Relaxed surfaces of S2GaK (I-42d)

Miller indices refer to the conventional cell with roughly a = 7.0 Å, c = 7.8 Å. A slab's termination, or an adsorbate's site, needn't be the most stable one. Unless it was free, the lattice is the bulk crystal's, which may come from another functional.

A (001) slab (6 Ga, 6 K and 12 S atoms), relaxed in r2SCAN+rVV10 with the first 10 atoms held:
24
Lattice="6.9087 0 0 0 6.9087 0 0 0 27.9077" pbc="T T F"
S 2.375 1.727 11.896
S 4.533 5.181 11.896
Ga 3.454 0 12.925
K 0 3.454 12.925
S 5.181 1.079 13.954
S 1.727 5.829 13.954
Ga 0 0 14.983
K 3.454 3.454 14.983
S 1.079 1.727 16.012
S 5.829 5.181 16.012
S 5.998 6.08 8.021
K 3.097 0.094 8.545
Ga 6.393 4.3 9.082
S 5.113 2.565 9.654
S 1.603 4.578 9.91
Ga 3.38 3.496 10.846
K 6.764 0.212 10.975
K 3.599 0.212 16.932
Ga 0.074 3.496 17.061
S 1.852 4.578 17.998
S 5.25 2.565 18.254
Ga 3.97 4.3 18.826
K 0.358 0.094 19.363
S 4.365 6.08 19.887

A (103) slab (10 Ga, 10 K and 20 S atoms), relaxed in r2SCAN+rVV10 with the first 15 atoms held:
40
Lattice="6.9087 0 0 3.4543 11.1504 0 0 0 28.2312" pbc="T T F"
S 5.181 10.842 12.084
K 3.454 2.279 12.163
S 7.988 4.264 12.482
K 3.454 6.249 12.801
S 8.636 8.836 12.88
Ga 3.454 10.219 13.438
S 5.829 1.054 13.757
Ga 6.909 3.039 14.076
S 5.181 4.421 14.634
K 6.909 7.009 14.713
S 4.533 8.994 15.032
S 1.727 2.415 15.43
K 6.909 10.979 15.351
Ga 3.454 3.798 15.988
S 2.375 5.783 16.307
S 4.63 10.504 7.662
K 6.116 1.725 8.07
S 2.272 2.599 8.554
Ga 2.571 0.346 8.879
Ga 3.197 4.366 9.475
S 8.789 6.111 9.606
K 3.376 8.876 9.858
S 7.836 10.858 9.975
S 5.285 4.019 10.112
Ga 6.941 5.497 10.865
S 5.838 7.433 11.235
Ga 6.901 9.443 11.553
Ga 3.468 7.787 16.667
K 6.722 0.604 17.079
S 8.579 9.113 17.076
S 4.4 2.651 17.742
K 6.767 4.672 17.795
S 5.095 7.257 18.153
S 5.797 10.604 18.573
Ga 7.015 8.558 18.67
Ga 2.674 1.631 18.775
K 2.981 5.282 19.688
S 1.132 2.7 19.754
K 3.518 9.29 20.271
S 7.834 7.593 20.423
